Relaxed surfaces of Ba3Al12S20 (Pmn21)

Miller indices refer to the conventional cell with roughly a = 14.9 Å, b = 18.6 Å, c = 5.9 Å. A slab's termination, or an adsorbate's site, needn't be the most stable one. Unless it was free, the lattice is the bulk crystal's, which may come from another functional.

A (010) slab (24 Al, 6 Ba and 40 S atoms), relaxed in RPBE with the first 48 atoms held:
70
Lattice="6.0741 0 0 0 15.082 0 0 0 32.8754" pbc="T T F"
S 3.105 1.709 11.126
Al 0.623 5.719 11.079
Al 0.623 9.363 11.079
S 3.105 13.373 11.126
S 2.887 5.716 11.276
S 2.887 9.366 11.276
Al 3.561 3.697 12.008
Al 3.561 11.385 12.008
S 5.904 3.81 12.142
S 5.904 11.272 12.142
S 6.008 7.541 12.223
Ba 5.875 0 12.37
Ba 2.846 7.541 14.105
S 2.968 0 14.241
S 2.868 3.728 14.243
S 2.868 11.354 14.243
Al 0.532 3.804 14.369
Al 0.532 11.278 14.369
S 5.928 1.827 15.146
S 5.928 13.255 15.146
S 0.037 5.761 15.334
S 0.037 9.321 15.334
Al 3.669 1.827 15.357
Al 3.669 13.255 15.357
S 3.074 1.78 17.541
Al 0.632 5.714 17.518
Al 0.632 9.368 17.518
S 3.074 13.302 17.541
S 2.891 5.714 17.729
S 2.891 9.368 17.729
Al 3.569 3.737 18.506
Al 3.569 11.345 18.506
S 5.905 3.813 18.632
S 6.005 7.541 18.635
S 5.905 11.269 18.632
Ba 5.883 0 18.77
Ba 2.838 7.541 20.505
S 2.971 0 20.652
S 2.867 3.731 20.734
S 2.867 11.351 20.734
Al 0.524 3.844 20.867
Al 0.524 11.238 20.867
S 5.924 1.825 21.599
S 5.924 13.257 21.599
S 0.068 5.832 21.75
S 0.068 9.25 21.75
Al 3.66 1.822 21.796
Al 3.66 13.26 21.796
S 2.946 3.32 7.671
S 2.946 11.762 7.671
Al 0.918 3.484 8.447
Al 0.918 11.598 8.447
Al 3.642 1.387 8.841
S 5.948 1.644 8.823
S 0.236 5.67 8.836
Ba 3.504 7.541 8.766
S 0.236 9.412 8.836
S 5.948 13.438 8.823
Al 3.642 13.695 8.841
S 3.273 1.871 24.039
Al 0.605 6.154 24.034
Al 0.605 8.928 24.034
S 3.273 13.211 24.039
Ba 0.467 0 24.109
S 2.911 5.897 24.052
S 2.911 9.185 24.052
Al 3.955 4.057 24.428
Al 3.955 11.025 24.428
S 5.983 4.221 25.204
S 5.983 10.861 25.204

A (010) slab with N added as an adsorbate (24 Al, 6 Ba, 1 N and 40 S atoms, net moment 1 μB), relaxed in RPBE with the first 53 atoms held:
71
Lattice="6.0741 0 0 0 15.082 0 0 0 32.8754" pbc="T T F"
S 2.946 3.32 6.421
S 2.946 11.762 6.421
Al 0.918 3.484 7.197
Al 0.918 11.598 7.197
Ba 3.504 7.541 7.516
Al 3.642 1.387 7.591
S 5.948 1.644 7.573
S 0.236 5.67 7.586
S 0.236 9.412 7.586
S 5.948 13.438 7.573
Al 3.642 13.695 7.591
Al 0.623 5.719 9.829
Al 0.623 9.363 9.829
S 3.105 1.709 9.876
S 3.105 13.373 9.876
S 2.887 5.716 10.026
S 2.887 9.366 10.026
Al 3.561 3.697 10.758
Al 3.561 11.385 10.758
S 5.904 3.81 10.892
S 5.904 11.272 10.892
S 6.008 7.541 10.973
Ba 5.875 0 11.12
Ba 2.846 7.541 12.855
S 2.968 0 12.991
S 2.868 3.728 12.993
S 2.868 11.354 12.993
Al 0.532 3.804 13.119
Al 0.532 11.278 13.119
S 5.928 1.827 13.896
S 5.928 13.255 13.896
Al 3.669 1.827 14.107
S 0.037 5.761 14.084
S 0.037 9.321 14.084
Al 3.669 13.255 14.107
S 3.074 1.78 16.291
Al 0.632 5.714 16.268
Al 0.632 9.368 16.268
S 3.074 13.302 16.291
S 2.891 5.714 16.479
S 2.891 9.368 16.479
Al 3.569 3.737 17.256
Al 3.569 11.345 17.256
S 5.905 3.813 17.382
S 6.005 7.541 17.385
S 5.905 11.269 17.382
Ba 5.883 0 17.52
Ba 2.838 7.541 19.255
S 2.971 0 19.402
S 2.867 3.731 19.484
S 2.867 11.351 19.484
Al 0.524 3.844 19.617
Al 0.524 11.238 19.617
S 5.929 1.783 20.258
S 5.928 13.299 20.259
Al 3.665 1.823 20.525
Al 3.663 13.259 20.525
S 0.017 5.741 20.585
S 0.017 9.339 20.581
S 3.24 1.789 22.753
Al 0.68 9.249 22.849
S 3.236 13.286 22.753
Al 0.681 5.831 22.852
S 2.969 5.788 22.912
S 2.968 9.288 22.898
Ba 0.356 15.079 22.861
Al 3.977 3.913 23.209
Al 3.975 11.163 23.202
N 0.301 7.541 23.405
S 6.036 3.88 23.918
S 6.033 11.202 23.912

A (010) slab (24 Al, 6 Ba and 40 S atoms), relaxed in RPBE with the first 53 atoms held:
70
Lattice="6.0741 0 0 0 15.082 0 0 0 32.8754" pbc="T T F"
S 2.946 3.32 6.421
S 2.946 11.762 6.421
Al 0.918 3.484 7.197
Al 0.918 11.598 7.197
Ba 3.504 7.541 7.516
Al 3.642 1.387 7.591
S 5.948 1.644 7.573
S 0.236 5.67 7.586
S 0.236 9.412 7.586
S 5.948 13.438 7.573
Al 3.642 13.695 7.591
Al 0.623 5.719 9.829
Al 0.623 9.363 9.829
S 3.105 1.709 9.876
S 3.105 13.373 9.876
S 2.887 5.716 10.026
S 2.887 9.366 10.026
Al 3.561 3.697 10.758
Al 3.561 11.385 10.758
S 5.904 3.81 10.892
S 5.904 11.272 10.892
S 6.008 7.541 10.973
Ba 5.875 0 11.12
Ba 2.846 7.541 12.855
S 2.968 0 12.991
S 2.868 3.728 12.993
S 2.868 11.354 12.993
Al 0.532 3.804 13.119
Al 0.532 11.278 13.119
S 5.928 1.827 13.896
S 5.928 13.255 13.896
Al 3.669 1.827 14.107
S 0.037 5.761 14.084
S 0.037 9.321 14.084
Al 3.669 13.255 14.107
S 3.074 1.78 16.291
Al 0.632 5.714 16.268
Al 0.632 9.368 16.268
S 3.074 13.302 16.291
S 2.891 5.714 16.479
S 2.891 9.368 16.479
Al 3.569 3.737 17.256
Al 3.569 11.345 17.256
S 5.905 3.813 17.382
S 6.005 7.541 17.385
S 5.905 11.269 17.382
Ba 5.883 0 17.52
Ba 2.838 7.541 19.255
S 2.971 0 19.402
S 2.867 3.731 19.484
S 2.867 11.351 19.484
Al 0.524 3.844 19.617
Al 0.524 11.238 19.617
S 5.936 1.785 20.27
S 5.936 13.297 20.27
Al 3.669 1.835 20.534
S 5.995 5.76 20.5
S 5.994 9.322 20.5
Al 3.669 13.247 20.534
S 2.844 5.899 22.706
S 2.844 9.182 22.702
Ba 0.515 0 22.791
S 3.286 1.892 22.77
Al 0.539 6.161 22.758
Al 0.538 8.92 22.758
S 3.286 13.189 22.77
Al 3.927 4.092 23.143
Al 3.927 10.989 23.142
S 5.923 4.28 23.99
S 5.923 10.8 23.991
